Relaxed structures from a DFT study of these cases:
- dichlorobis(cyclopentadienyl)hafnium adsorbed on bare Pt(111)
- the reaction HfCp2Cl2 → Hf(C5H5)2Cl* + Cl* (HfCp2Cl2 = dichlorobis(cyclopentadienyl)hafnium) on bare Pt(111)
- the reaction HfCp2Cl2 → C10H9Cl2Hf* + H* (by C-H scission; HfCp2Cl2 = dichlorobis(cyclopentadienyl)hafnium) on bare Pt(111)
- the reaction HfCp2Cl2 → Hf(C5H5)Cl2* + C5H5* (HfCp2Cl2 = dichlorobis(cyclopentadienyl)hafnium) on bare Pt(111)

They can include metastable forms and reference structures, such as a clean host or a free molecule. Learned potentials proposed many of the starting structures, and made any amorphous part.

A slab (C10Cl2H10HfPt64), relaxed in r2SCAN+rVV10 with the first 32 atoms held:
87
Lattice="11.1024 0 0 -5.5512 9.615 0 0 0 27.5" pbc="T T F"
Pt 0 1.602 6
Pt 2.776 1.602 6
Pt 5.551 1.602 6
Pt 8.327 1.602 6
Pt -1.388 4.006 6
Pt 1.388 4.006 6
Pt 4.163 4.006 6
Pt 6.939 4.006 6
Pt -2.776 6.41 6
Pt 0 6.41 6
Pt 2.776 6.41 6
Pt 5.551 6.41 6
Pt -4.163 8.814 6
Pt -1.388 8.814 6
Pt 1.388 8.814 6
Pt 4.163 8.814 6
Pt 1.388 0.801 8.266
Pt 4.163 0.801 8.266
Pt 6.939 0.801 8.266
Pt 9.715 0.801 8.266
Pt 0 3.205 8.266
Pt 2.776 3.205 8.266
Pt 5.551 3.205 8.266
Pt 8.327 3.205 8.266
Pt -1.388 5.609 8.266
Pt 1.388 5.609 8.266
Pt 4.163 5.609 8.266
Pt 6.939 5.609 8.266
Pt -2.776 8.012 8.266
Pt 0 8.012 8.266
Pt 2.776 8.012 8.266
Pt 5.551 8.012 8.266
Pt -0.005 0.008 10.504
Pt 5.549 0.001 10.501
Pt 8.331 0.025 10.527
Pt -1.398 2.429 10.549
Pt 1.383 2.406 10.491
Pt 4.162 2.41 10.499
Pt 6.949 2.399 10.527
Pt -2.758 4.798 10.54
Pt -0.027 4.803 10.548
Pt 2.765 4.808 10.504
Pt 5.554 4.81 10.497
Pt -1.379 7.204 10.528
Pt 1.368 7.195 10.527
Pt 4.153 7.217 10.491
Pt 6.939 7.208 10.498
Pt -2.782 9.613 10.499
Pt 0.009 1.604 12.77
Pt 2.771 1.604 12.784
Pt 5.523 1.608 12.775
Pt 1.39 3.997 12.767
Pt 4.155 4.01 12.789
Pt 6.912 4.034 12.773
Pt -2.814 6.419 12.776
Pt 2.791 6.414 12.781
Pt 5.536 6.42 12.789
Pt -4.171 8.819 12.791
Pt -1.408 8.834 12.776
Pt 1.378 8.818 12.76
Pt 4.168 8.798 12.782
Pt 8.337 1.634 12.87
Pt -0.025 6.384 12.87
Pt -1.402 4.013 13.054
Cl 8.403 1.761 15.229
H 1.729 3.647 15.186
H 6.587 4.36 15.202
Cl -0.092 6.262 15.229
H 0.312 1.375 15.292
H -3.111 6.64 15.297
Hf -1.392 4.013 15.882
C 0.326 2.153 16.047
C 1.065 3.345 15.989
C 7.252 4.668 16.002
C -3.118 5.864 16.054
C 7.536 3.925 17.178
C 0.79 4.092 17.165
C -0.417 2.153 17.257
C -2.369 5.87 17.26
H 7.119 2.964 17.433
H 1.214 5.051 17.416
H 10.025 1.369 17.592
H -1.71 6.657 17.59
C -0.089 3.333 17.96
C -2.687 4.69 17.968
H -0.437 3.603 18.942
H -2.334 4.424 18.949

A slab (C10Cl2H10HfPt64), relaxed in r2SCAN+rVV10 with the first 32 atoms held:
87
Lattice="11.1024 0 0 -5.5512 9.615 0 0 0 27.5" pbc="T T F"
Pt 0 1.602 6
Pt 2.776 1.602 6
Pt 5.551 1.602 6
Pt 8.327 1.602 6
Pt -1.388 4.006 6
Pt 1.388 4.006 6
Pt 4.163 4.006 6
Pt 6.939 4.006 6
Pt -2.776 6.41 6
Pt 0 6.41 6
Pt 2.776 6.41 6
Pt 5.551 6.41 6
Pt -4.163 8.814 6
Pt -1.388 8.814 6
Pt 1.388 8.814 6
Pt 4.163 8.814 6
Pt 1.388 0.801 8.266
Pt 4.163 0.801 8.266
Pt 6.939 0.801 8.266
Pt 9.715 0.801 8.266
Pt 0 3.205 8.266
Pt 2.776 3.205 8.266
Pt 5.551 3.205 8.266
Pt 8.327 3.205 8.266
Pt -1.388 5.609 8.266
Pt 1.388 5.609 8.266
Pt 4.163 5.609 8.266
Pt 6.939 5.609 8.266
Pt -2.776 8.012 8.266
Pt 0 8.012 8.266
Pt 2.776 8.012 8.266
Pt 5.551 8.012 8.266
Pt 2.777 0 10.55
Pt -1.373 2.396 10.501
Pt 1.414 2.393 10.533
Pt 4.174 2.404 10.511
Pt 6.951 2.39 10.492
Pt -2.756 4.805 10.493
Pt 0.004 4.81 10.503
Pt 2.781 4.808 10.508
Pt 5.569 4.799 10.495
Pt -4.157 7.204 10.512
Pt 1.389 7.212 10.509
Pt 4.167 7.207 10.506
Pt -5.528 9.598 10.53
Pt 2.776 9.612 10.502
Pt -1.388 7.249 10.568
Pt -0.032 9.598 10.569
Pt 0.016 1.596 12.784
Pt 5.627 1.639 12.77
Pt 8.358 1.59 12.799
Pt -1.359 3.989 12.8
Pt 1.401 4.026 12.796
Pt 4.198 4.034 12.787
Pt 6.971 3.992 12.791
Pt -2.767 6.332 12.769
Pt 0.028 6.394 12.796
Pt 2.786 6.41 12.803
Pt 5.548 6.374 12.788
Pt 1.421 8.805 12.798
Pt 4.158 8.798 12.791
Pt 2.833 1.672 12.852
Pt -4.197 8.742 12.856
Pt -1.391 8.819 12.997
H 0.776 1.185 14.73
C 2.994 1.262 14.916
C -3.771 8.83 14.925
C 3.961 0.135 14.986
C -2.319 8.525 14.985
C 1.661 0.662 15.26
H 4.963 0.257 15.378
H 3.306 2.206 15.363
H -1.941 7.583 15.365
H -4.446 8.112 15.384
H 4.449 9.252 15.511
H 9.081 2.134 15.684
Cl 0.902 3.931 16.195
C 9.974 0.231 16.418
C 9.471 1.551 16.509
Hf 0.787 1.729 16.991
C 4.877 9.457 17.701
C 9.617 1.98 17.852
H 5.338 8.514 17.953
H 9.343 2.95 18.239
C 10.204 0.92 18.59
Cl 2.429 1.475 18.639
H 10.465 0.941 19.638

A slab (C10Cl2H10HfPt64), relaxed in r2SCAN+rVV10 with the first 32 atoms held:
87
Lattice="11.1024 0 0 -5.5512 9.615 0 0 0 27.5" pbc="T T F"
Pt 0 1.602 6
Pt 2.776 1.602 6
Pt 5.551 1.602 6
Pt 8.327 1.602 6
Pt -1.388 4.006 6
Pt 1.388 4.006 6
Pt 4.163 4.006 6
Pt 6.939 4.006 6
Pt -2.776 6.41 6
Pt 0 6.41 6
Pt 2.776 6.41 6
Pt 5.551 6.41 6
Pt -4.163 8.814 6
Pt -1.388 8.814 6
Pt 1.388 8.814 6
Pt 4.163 8.814 6
Pt 1.388 0.801 8.266
Pt 4.163 0.801 8.266
Pt 6.939 0.801 8.266
Pt 9.715 0.801 8.266
Pt 0 3.205 8.266
Pt 2.776 3.205 8.266
Pt 5.551 3.205 8.266
Pt 8.327 3.205 8.266
Pt -1.388 5.609 8.266
Pt 1.388 5.609 8.266
Pt 4.163 5.609 8.266
Pt 6.939 5.609 8.266
Pt -2.776 8.012 8.266
Pt 0 8.012 8.266
Pt 2.776 8.012 8.266
Pt 5.551 8.012 8.266
Pt -0.003 0.003 10.523
Pt 5.544 0.013 10.504
Pt 8.317 0.01 10.499
Pt 1.391 2.405 10.531
Pt 4.141 2.396 10.54
Pt 6.944 2.411 10.501
Pt -0.008 4.815 10.499
Pt 2.78 4.814 10.503
Pt 5.558 4.806 10.497
Pt 8.327 4.803 10.501
Pt -4.164 7.235 10.531
Pt -1.399 7.218 10.504
Pt 1.378 7.22 10.509
Pt 4.162 7.209 10.503
Pt 2.756 0.016 10.559
Pt -1.351 2.388 10.555
Pt 5.571 1.622 12.797
Pt 8.317 1.614 12.794
Pt -1.396 4.022 12.794
Pt 6.945 4.013 12.801
Pt 1.374 4.074 12.764
Pt 4.184 4.053 12.798
Pt -2.778 6.4 12.794
Pt -0.014 6.428 12.796
Pt 2.758 6.428 12.797
Pt 5.53 6.387 12.795
Pt -1.385 8.818 12.768
Pt 1.373 8.828 12.798
Pt 4.103 8.803 12.764
Pt 0.017 1.599 12.889
Pt 2.824 1.698 12.894
Pt -4.219 8.747 12.863
C 0.768 1.153 14.817
C -4.555 9.285 14.933
C 2.144 1.743 14.976
H 2.272 2.785 15.248
H 5.72 8.628 15.166
H -0.096 1.632 15.314
C 3.003 0.702 15.502
C -3.24 9.106 15.548
H 4.034 0.852 15.785
H -2.803 8.145 15.787
H 3.931 9.301 16.446
H 5.76 7.458 17.176
Hf 1.192 0.847 17.321
C 4.53 9.318 17.347
Cl 0.702 3.164 17.515
C 5.497 8.346 17.73
H 9.415 1.571 18.348
C 10.031 0.686 18.358
Cl 3.14 0.85 18.662
C 6.04 8.741 18.97
C -0.124 0.345 19.351
H -4.283 8.23 19.512
H 0.111 0.924 20.231

A slab (C10Cl2H10HfPt64), relaxed in r2SCAN+rVV10 with the first 32 atoms held:
87
Lattice="11.1024 0 0 -5.5512 9.615 0 0 0 27.5" pbc="T T F"
Pt 0 1.602 6
Pt 2.776 1.602 6
Pt 5.551 1.602 6
Pt 8.327 1.602 6
Pt -1.388 4.006 6
Pt 1.388 4.006 6
Pt 4.163 4.006 6
Pt 6.939 4.006 6
Pt -2.776 6.41 6
Pt 0 6.41 6
Pt 2.776 6.41 6
Pt 5.551 6.41 6
Pt -4.163 8.814 6
Pt -1.388 8.814 6
Pt 1.388 8.814 6
Pt 4.163 8.814 6
Pt 1.388 0.801 8.266
Pt 4.163 0.801 8.266
Pt 6.939 0.801 8.266
Pt 9.715 0.801 8.266
Pt 0 3.205 8.266
Pt 2.776 3.205 8.266
Pt 5.551 3.205 8.266
Pt 8.327 3.205 8.266
Pt -1.388 5.609 8.266
Pt 1.388 5.609 8.266
Pt 4.163 5.609 8.266
Pt 6.939 5.609 8.266
Pt -2.776 8.012 8.266
Pt 0 8.012 8.266
Pt 2.776 8.012 8.266
Pt 5.551 8.012 8.266
Pt 11.1 0 10.491
Pt -1.389 2.423 10.523
Pt 1.388 2.413 10.524
Pt 4.17 2.399 10.503
Pt 6.946 2.4 10.498
Pt -2.758 4.812 10.535
Pt 2.767 4.802 10.522
Pt 5.557 4.809 10.495
Pt -4.144 7.2 10.521
Pt -1.383 7.193 10.536
Pt 1.368 7.201 10.523
Pt 4.162 7.214 10.491
Pt -2.774 9.607 10.496
Pt 0.005 9.61 10.498
Pt 2.778 9.612 10.504
Pt 0.009 4.803 10.554
Pt -0.012 1.575 12.777
Pt 2.797 1.578 12.769
Pt 5.566 1.592 12.793
Pt 8.332 1.597 12.789
Pt 1.402 3.997 12.846
Pt 4.194 3.998 12.768
Pt 6.938 3.977 12.772
Pt -2.77 6.407 12.842
Pt 2.792 6.433 12.772
Pt 5.535 6.406 12.77
Pt -4.17 8.828 12.771
Pt -1.363 8.826 12.777
Pt 1.393 8.811 12.788
Pt 4.163 8.813 12.795
Pt -1.374 3.999 12.89
Pt 0.011 6.399 12.898
Cl 1.459 3.991 15.215
Cl -2.817 6.428 15.213
H 7.92 3.353 15.272
H 1.812 7.091 15.262
H -0.833 2.091 15.379
H -0.547 8.334 15.39
Hf -0.678 5.213 15.999
C -1.235 2.742 16.144
C 8.633 3.409 16.085
C 1.105 7.025 16.079
C -0.135 7.683 16.15
C 1.252 6.237 17.25
C 8.5 4.194 17.26
C -0.588 3.116 17.351
C -0.77 7.298 17.359
H 7.657 4.82 17.508
H 2.101 5.616 17.489
H 0.379 2.772 17.683
H -1.737 7.635 17.7
C -1.458 3.981 18.054
C 0.112 6.438 18.053
H -1.294 4.384 19.038
H -0.043 6.028 19.036

A slab (C10Cl2H10HfPt64), relaxed in r2SCAN+rVV10 with the first 32 atoms held:
87
Lattice="11.1024 0 0 -5.5512 9.615 0 0 0 27.5" pbc="T T F"
Pt 0 1.602 6
Pt 2.776 1.602 6
Pt 5.551 1.602 6
Pt 8.327 1.602 6
Pt -1.388 4.006 6
Pt 1.388 4.006 6
Pt 4.163 4.006 6
Pt 6.939 4.006 6
Pt -2.776 6.41 6
Pt 0 6.41 6
Pt 2.776 6.41 6
Pt 5.551 6.41 6
Pt -4.163 8.814 6
Pt -1.388 8.814 6
Pt 1.388 8.814 6
Pt 4.163 8.814 6
Pt 1.388 0.801 8.266
Pt 4.163 0.801 8.266
Pt 6.939 0.801 8.266
Pt 9.715 0.801 8.266
Pt 0 3.205 8.266
Pt 2.776 3.205 8.266
Pt 5.551 3.205 8.266
Pt 8.327 3.205 8.266
Pt -1.388 5.609 8.266
Pt 1.388 5.609 8.266
Pt 4.163 5.609 8.266
Pt 6.939 5.609 8.266
Pt -2.776 8.012 8.266
Pt 0 8.012 8.266
Pt 2.776 8.012 8.266
Pt 5.551 8.012 8.266
Pt 2.772 0.007 10.523
Pt 5.553 0.007 10.523
Pt -1.389 2.409 10.495
Pt 1.393 2.402 10.51
Pt 4.163 2.393 10.548
Pt 6.932 2.402 10.51
Pt -2.774 4.807 10.505
Pt -0.003 4.807 10.506
Pt 2.775 4.806 10.506
Pt 5.55 4.806 10.506
Pt -4.16 7.204 10.507
Pt -1.389 7.21 10.504
Pt 1.383 7.205 10.507
Pt 4.163 7.205 10.511
Pt 2.776 9.609 10.506
Pt 5.549 9.609 10.506
Pt -0.024 1.594 12.77
Pt 2.75 1.589 12.834
Pt 5.572 1.589 12.835
Pt 8.347 1.593 12.769
Pt -1.389 4.007 12.793
Pt 1.378 4.022 12.777
Pt 4.162 4.03 12.787
Pt 6.946 4.022 12.777
Pt -2.776 6.404 12.803
Pt -0.003 6.405 12.803
Pt 2.774 6.408 12.803
Pt 5.549 6.408 12.802
Pt -4.179 8.786 12.789
Pt -1.39 8.784 12.784
Pt 1.399 8.786 12.79
Pt 4.161 8.799 12.797
Cl 2.322 1.734 15.387
Cl 6.016 1.741 15.386
H -2.713 8.394 15.523
H -0.053 8.399 15.515
H 4.206 4.441 16.408
C -2.083 8.572 16.385
C -0.678 8.574 16.381
Hf 4.17 1.323 16.903
C 4.188 3.809 17.286
H 2.014 3.514 17.637
H 6.347 3.469 17.691
C -2.522 8.892 17.698
C -0.232 8.898 17.69
C 3.032 3.311 17.93
C 5.319 3.287 17.958
H -3.55 8.974 18.019
H 0.799 8.985 18.002
C -1.375 9.06 18.509
C 4.866 2.441 18.993
C 3.442 2.454 18.974
H 2.79 1.917 19.646
H -1.373 9.289 19.564
H 5.489 1.893 19.682

A slab (C10Cl2H10HfPt64), relaxed in r2SCAN+rVV10 with the first 32 atoms held:
87
Lattice="11.1024 0 0 -5.5512 9.615 0 0 0 27.5" pbc="T T F"
Pt 0 1.602 6
Pt 2.776 1.602 6
Pt 5.551 1.602 6
Pt 8.327 1.602 6
Pt -1.388 4.006 6
Pt 1.388 4.006 6
Pt 4.163 4.006 6
Pt 6.939 4.006 6
Pt -2.776 6.41 6
Pt 0 6.41 6
Pt 2.776 6.41 6
Pt 5.551 6.41 6
Pt -4.163 8.814 6
Pt -1.388 8.814 6
Pt 1.388 8.814 6
Pt 4.163 8.814 6
Pt 1.388 0.801 8.266
Pt 4.163 0.801 8.266
Pt 6.939 0.801 8.266
Pt 9.715 0.801 8.266
Pt 0 3.205 8.266
Pt 2.776 3.205 8.266
Pt 5.551 3.205 8.266
Pt 8.327 3.205 8.266
Pt -1.388 5.609 8.266
Pt 1.388 5.609 8.266
Pt 4.163 5.609 8.266
Pt 6.939 5.609 8.266
Pt -2.776 8.012 8.266
Pt 0 8.012 8.266
Pt 2.776 8.012 8.266
Pt 5.551 8.012 8.266
Pt 2.781 0.004 10.507
Pt 5.553 0 10.508
Pt 8.323 0.002 10.511
Pt 11.099 0.001 10.505
Pt -1.392 2.409 10.507
Pt 1.393 2.4 10.521
Pt 6.939 2.402 10.508
Pt -2.772 4.808 10.507
Pt 0 4.808 10.506
Pt 2.782 4.805 10.522
Pt 5.55 4.801 10.507
Pt -4.154 7.206 10.493
Pt -1.385 7.208 10.507
Pt 1.381 7.212 10.507
Pt 4.161 7.213 10.506
Pt 4.156 2.407 10.551
Pt -0.025 1.602 12.781
Pt 2.765 1.583 12.828
Pt 5.578 1.586 12.797
Pt 8.329 1.6 12.805
Pt -1.385 4.008 12.804
Pt 1.368 4.019 12.791
Pt 4.174 4.028 12.829
Pt 6.965 4.001 12.78
Pt -2.768 6.406 12.794
Pt 0.001 6.409 12.806
Pt 2.763 6.433 12.785
Pt 5.563 6.431 12.764
Pt -4.175 8.793 12.763
Pt -1.37 8.794 12.781
Pt 1.391 8.812 12.806
Pt 4.156 8.818 12.795
Cl 2.521 1.144 15.343
Cl 4.445 4.437 15.346
H 0.573 3.568 15.691
H 6.326 1.95 15.804
H 2.074 5.647 16.415
C 1.081 3.681 16.641
H -0.778 9.551 16.606
C 5.796 1.895 16.747
Hf 3.444 2.811 16.847
C 1.874 4.778 17.023
C 4.975 0.833 17.17
H 0.598 1.779 17.698
C 1.103 2.733 17.698
H 6.292 3.841 17.714
C 5.769 2.897 17.753
C 2.421 4.507 18.303
C 4.403 1.183 18.418
C 1.916 3.247 18.73
C 4.92 2.456 18.788
H 3.077 5.156 18.863
H 3.723 0.576 18.997
H 2.123 2.765 19.672
H 4.698 2.993 19.698

A slab (C10Cl2H10HfPt64), relaxed in r2SCAN+rVV10 with the first 32 atoms held:
87
Lattice="11.1024 0 0 -5.5512 9.615 0 0 0 27.5" pbc="T T F"
Pt 0 1.602 6
Pt 2.776 1.602 6
Pt 5.551 1.602 6
Pt 8.327 1.602 6
Pt -1.388 4.006 6
Pt 1.388 4.006 6
Pt 4.163 4.006 6
Pt 6.939 4.006 6
Pt -2.776 6.41 6
Pt 0 6.41 6
Pt 2.776 6.41 6
Pt 5.551 6.41 6
Pt -4.163 8.814 6
Pt -1.388 8.814 6
Pt 1.388 8.814 6
Pt 4.163 8.814 6
Pt 1.388 0.801 8.266
Pt 4.163 0.801 8.266
Pt 6.939 0.801 8.266
Pt 9.715 0.801 8.266
Pt 0 3.205 8.266
Pt 2.776 3.205 8.266
Pt 5.551 3.205 8.266
Pt 8.327 3.205 8.266
Pt -1.388 5.609 8.266
Pt 1.388 5.609 8.266
Pt 4.163 5.609 8.266
Pt 6.939 5.609 8.266
Pt -2.776 8.012 8.266
Pt 0 8.012 8.266
Pt 2.776 8.012 8.266
Pt 5.551 8.012 8.266
Pt 0.015 -0.001 10.499
Pt 2.78 0 10.501
Pt -1.372 2.395 10.487
Pt 1.399 2.428 10.525
Pt 4.161 2.401 10.489
Pt 6.942 2.401 10.496
Pt -2.769 4.8 10.492
Pt 5.549 4.797 10.496
Pt -4.157 7.229 10.522
Pt -1.362 7.183 10.527
Pt 4.142 7.178 10.546
Pt 0.031 9.592 10.537
Pt 2.757 9.592 10.537
Pt 0.024 4.816 10.557
Pt 2.762 4.829 10.599
Pt 1.396 7.205 10.551
Pt -1.409 8.815 12.739
Pt 4.243 8.836 12.725
Pt -0.008 1.591 12.834
Pt 2.799 1.592 12.825
Pt 5.548 1.621 12.778
Pt 8.351 1.638 12.763
Pt -1.392 3.991 12.774
Pt 4.196 3.964 12.802
Pt 6.953 3.991 12.797
Pt -2.758 6.367 12.792
Pt 5.597 6.36 12.78
Pt 1.381 3.904 12.945
Pt -0.003 6.367 12.903
Pt -4.129 8.769 12.858
Pt 1.404 8.865 12.93
Pt 2.823 6.353 12.967
C 0.587 6.763 14.876
C 0.761 8.24 14.926
C 2.156 8.552 14.946
C 1.969 6.209 14.966
C 2.912 7.283 14.964
Hf 1.268 1.989 15.151
H 3.925 7.217 15.339
H -0.019 8.902 15.283
H 2.574 9.473 15.328
H 9.217 1.893 15.4
H -0.84 4.321 15.447
H 2.183 5.226 15.364
Cl -4.033 9.123 15.357
H -0.178 6.34 15.525
Cl 3.467 2.63 15.911
C -1.068 2.198 16.039
C -0.505 3.498 16.062
C -0.37 1.406 16.977
C 0.545 3.502 17.008
H 10.555 0.362 17.184
H 1.185 4.335 17.255
C 0.634 2.206 17.569
H 1.363 1.881 18.296

A slab (C10Cl2H10HfPt64), relaxed in r2SCAN+rVV10 with the first 32 atoms held:
87
Lattice="11.1024 0 0 -5.5512 9.615 0 0 0 27.5" pbc="T T F"
Pt 0 1.602 6
Pt 2.776 1.602 6
Pt 5.551 1.602 6
Pt 8.327 1.602 6
Pt -1.388 4.006 6
Pt 1.388 4.006 6
Pt 4.163 4.006 6
Pt 6.939 4.006 6
Pt -2.776 6.41 6
Pt 0 6.41 6
Pt 2.776 6.41 6
Pt 5.551 6.41 6
Pt -4.163 8.814 6
Pt -1.388 8.814 6
Pt 1.388 8.814 6
Pt 4.163 8.814 6
Pt 1.388 0.801 8.266
Pt 4.163 0.801 8.266
Pt 6.939 0.801 8.266
Pt 9.715 0.801 8.266
Pt 0 3.205 8.266
Pt 2.776 3.205 8.266
Pt 5.551 3.205 8.266
Pt 8.327 3.205 8.266
Pt -1.388 5.609 8.266
Pt 1.388 5.609 8.266
Pt 4.163 5.609 8.266
Pt 6.939 5.609 8.266
Pt -2.776 8.012 8.266
Pt 0 8.012 8.266
Pt 2.776 8.012 8.266
Pt 5.551 8.012 8.266
Pt 2.76 0.004 10.547
Pt 1.388 2.402 10.506
Pt 4.17 2.414 10.507
Pt 6.936 2.417 10.497
Pt 9.7 2.401 10.488
Pt 0.015 4.795 10.537
Pt 2.778 4.798 10.507
Pt 8.313 4.821 10.493
Pt -1.411 7.203 10.501
Pt 1.386 7.211 10.492
Pt 4.197 7.196 10.536
Pt -5.54 9.6 10.517
Pt -0.009 9.61 10.491
Pt 2.78 9.605 10.498
Pt 5.529 4.83 10.58
Pt 6.915 7.218 10.582
Pt -0.054 1.599 12.743
Pt 2.768 6.436 12.733
Pt 2.78 1.502 12.752
Pt 5.579 1.573 12.767
Pt 8.313 1.587 12.796
Pt -1.441 3.996 12.778
Pt 6.963 3.987 12.797
Pt 1.277 4.058 12.785
Pt 4.264 4.057 12.803
Pt -2.79 6.403 12.808
Pt -0.032 6.439 12.79
Pt -1.357 8.779 12.796
Pt 1.382 8.813 12.791
Pt 4.135 8.808 12.785
Pt -4.193 8.775 12.907
Pt 5.552 6.403 13.149
Cl 2.741 3.224 14.612
H -2.269 5.677 14.905
H 2.699 6.569 14.964
H 3.538 9.1 15.307
Cl -4.234 9.132 15.391
H 6.913 3.886 15.475
C -2.946 5.717 15.753
C 3.294 6.943 15.794
Hf 5.846 6.892 15.755
C 3.715 8.273 15.983
C 7.166 4.754 16.072
C -2.91 6.675 16.783
H -2.268 7.541 16.812
C 3.738 6.17 16.89
H 3.555 5.115 17.029
C 4.393 8.337 17.229
C 6.607 5.111 17.317
H 4.838 9.221 17.658
H 5.849 4.559 17.849
C 7.237 6.309 17.753
C 4.375 7.051 17.8
H 7.045 6.835 18.674
H 4.788 6.777 18.757

A slab (C10Cl2H10HfPt64), relaxed in r2SCAN+rVV10 with the first 32 atoms held:
87
Lattice="11.1024 0 0 -5.5512 9.615 0 0 0 27.5" pbc="T T F"
Pt 0 1.602 6
Pt 2.776 1.602 6
Pt 5.551 1.602 6
Pt 8.327 1.602 6
Pt -1.388 4.006 6
Pt 1.388 4.006 6
Pt 4.163 4.006 6
Pt 6.939 4.006 6
Pt -2.776 6.41 6
Pt 0 6.41 6
Pt 2.776 6.41 6
Pt 5.551 6.41 6
Pt -4.163 8.814 6
Pt -1.388 8.814 6
Pt 1.388 8.814 6
Pt 4.163 8.814 6
Pt 1.388 0.801 8.266
Pt 4.163 0.801 8.266
Pt 6.939 0.801 8.266
Pt 9.715 0.801 8.266
Pt 0 3.205 8.266
Pt 2.776 3.205 8.266
Pt 5.551 3.205 8.266
Pt 8.327 3.205 8.266
Pt -1.388 5.609 8.266
Pt 1.388 5.609 8.266
Pt 4.163 5.609 8.266
Pt 6.939 5.609 8.266
Pt -2.776 8.012 8.266
Pt 0 8.012 8.266
Pt 2.776 8.012 8.266
Pt 5.551 8.012 8.266
Pt 11.081 0 10.491
Pt -1.389 2.426 10.52
Pt 1.381 2.414 10.498
Pt 4.17 2.405 10.493
Pt 6.946 2.423 10.535
Pt -2.747 4.795 10.525
Pt 2.752 4.816 10.525
Pt 5.575 4.806 10.518
Pt -1.367 7.204 10.519
Pt 4.14 7.206 10.492
Pt 6.934 7.212 10.483
Pt -2.773 9.605 10.485
Pt 0.018 9.607 10.528
Pt 2.752 9.603 10.52
Pt 0.01 4.828 10.587
Pt 1.353 7.214 10.601
Pt 2.786 1.584 12.742
Pt -2.809 6.448 12.712
Pt -0.022 1.565 12.761
Pt 5.539 1.604 12.777
Pt 8.341 1.584 12.784
Pt 1.375 4.012 12.839
Pt 4.165 4.019 12.753
Pt 2.778 6.436 12.804
Pt 5.524 6.437 12.768
Pt -4.181 8.827 12.78
Pt -1.416 8.846 12.784
Pt 4.157 8.811 12.799
Pt 6.974 4.015 12.858
Pt 1.383 8.833 12.945
Pt -1.364 3.977 12.967
Pt -0.065 6.46 13.03
H 1.422 8.92 14.485
C -0.452 6.4 14.983
Cl 1.365 3.402 15.126
H -2.656 6.765 15.143
Cl 7.267 4.236 15.194
C -1.722 6.499 15.622
H -0.28 1.011 15.682
H 8.193 1.455 15.673
Hf -1.123 4.09 15.739
H 1.535 5.91 15.85
C 0.478 6.049 16
C -0.817 1.644 16.376
C 8.904 1.878 16.369
C -1.585 6.15 16.986
C -0.21 5.88 17.219
C -0.242 2.426 17.418
C 8.61 2.802 17.412
H 0.804 2.463 17.678
H 7.631 3.172 17.671
H -2.377 6.142 17.72
C -1.287 3.113 18.071
H 0.242 5.625 18.165
H -1.183 3.777 18.915

A slab (C10Cl2H10HfPt64), relaxed in r2SCAN+rVV10 with the first 32 atoms held:
87
Lattice="11.1024 0 0 -5.5512 9.615 0 0 0 27.5" pbc="T T F"
Pt 0 1.603 6
Pt 2.776 1.603 6
Pt 5.551 1.603 6
Pt 8.327 1.603 6
Pt -1.388 4.006 6
Pt 1.388 4.006 6
Pt 4.163 4.006 6
Pt 6.939 4.006 6
Pt -2.776 6.41 6
Pt 0 6.41 6
Pt 2.776 6.41 6
Pt 5.551 6.41 6
Pt -4.163 8.814 6
Pt -1.388 8.814 6
Pt 1.388 8.814 6
Pt 4.163 8.814 6
Pt 1.388 0.801 8.266
Pt 4.163 0.801 8.266
Pt 6.939 0.801 8.266
Pt 9.715 0.801 8.266
Pt 0 3.205 8.266
Pt 2.776 3.205 8.266
Pt 5.551 3.205 8.266
Pt 8.327 3.205 8.266
Pt -1.388 5.609 8.266
Pt 1.388 5.609 8.266
Pt 4.163 5.609 8.266
Pt 6.939 5.609 8.266
Pt -2.776 8.012 8.266
Pt 0 8.012 8.266
Pt 2.776 8.012 8.266
Pt 5.551 8.012 8.266
Pt -1.396 2.423 10.538
Pt 1.386 2.393 10.498
Pt 4.163 2.399 10.497
Pt 6.932 2.407 10.505
Pt -0.014 4.807 10.517
Pt 2.778 4.803 10.496
Pt 5.564 4.811 10.548
Pt -1.406 7.215 10.549
Pt 1.386 7.203 10.49
Pt 4.183 7.196 10.525
Pt 6.942 7.193 10.53
Pt -2.76 9.597 10.528
Pt -0.02 9.59 10.529
Pt 2.768 9.613 10.487
Pt 5.549 9.61 10.491
Pt -2.774 4.805 10.562
Pt 0.002 1.576 12.783
Pt 2.764 1.59 12.782
Pt 5.539 1.575 12.766
Pt 8.305 1.559 12.788
Pt 1.408 3.986 12.771
Pt 4.134 3.973 12.789
Pt 0.006 6.419 12.779
Pt 2.751 6.393 12.781
Pt -4.178 8.82 12.76
Pt 1.396 8.798 12.778
Pt 4.145 8.822 12.78
Pt 6.895 3.933 12.888
Pt -1.366 3.985 12.872
Pt -2.797 6.371 12.899
Pt 5.521 6.413 12.868
Pt -1.406 8.782 12.957
C -1.393 8.811 15.053
H 4.153 0.28 15.222
H 6.086 1.954 15.239
Hf 7.491 4.812 15.212
Cl -1.154 4.254 15.267
Cl 5.67 6.57 15.313
H 0.788 8.353 15.486
H -3.591 8.494 15.467
C -2.581 8.138 15.61
C -0.249 8.083 15.643
C 6.408 2.668 15.987
H 4.631 3.984 16.211
H 8.506 2.049 16.366
C -2.171 7.123 16.435
C 5.638 3.732 16.506
C -0.718 7.096 16.45
C 7.684 2.713 16.586
H -0.117 6.405 17.024
H -2.812 6.571 17.12
C 7.7 3.796 17.5
C 6.436 4.423 17.454
H 6.13 5.291 18.019
H 8.54 4.095 18.11
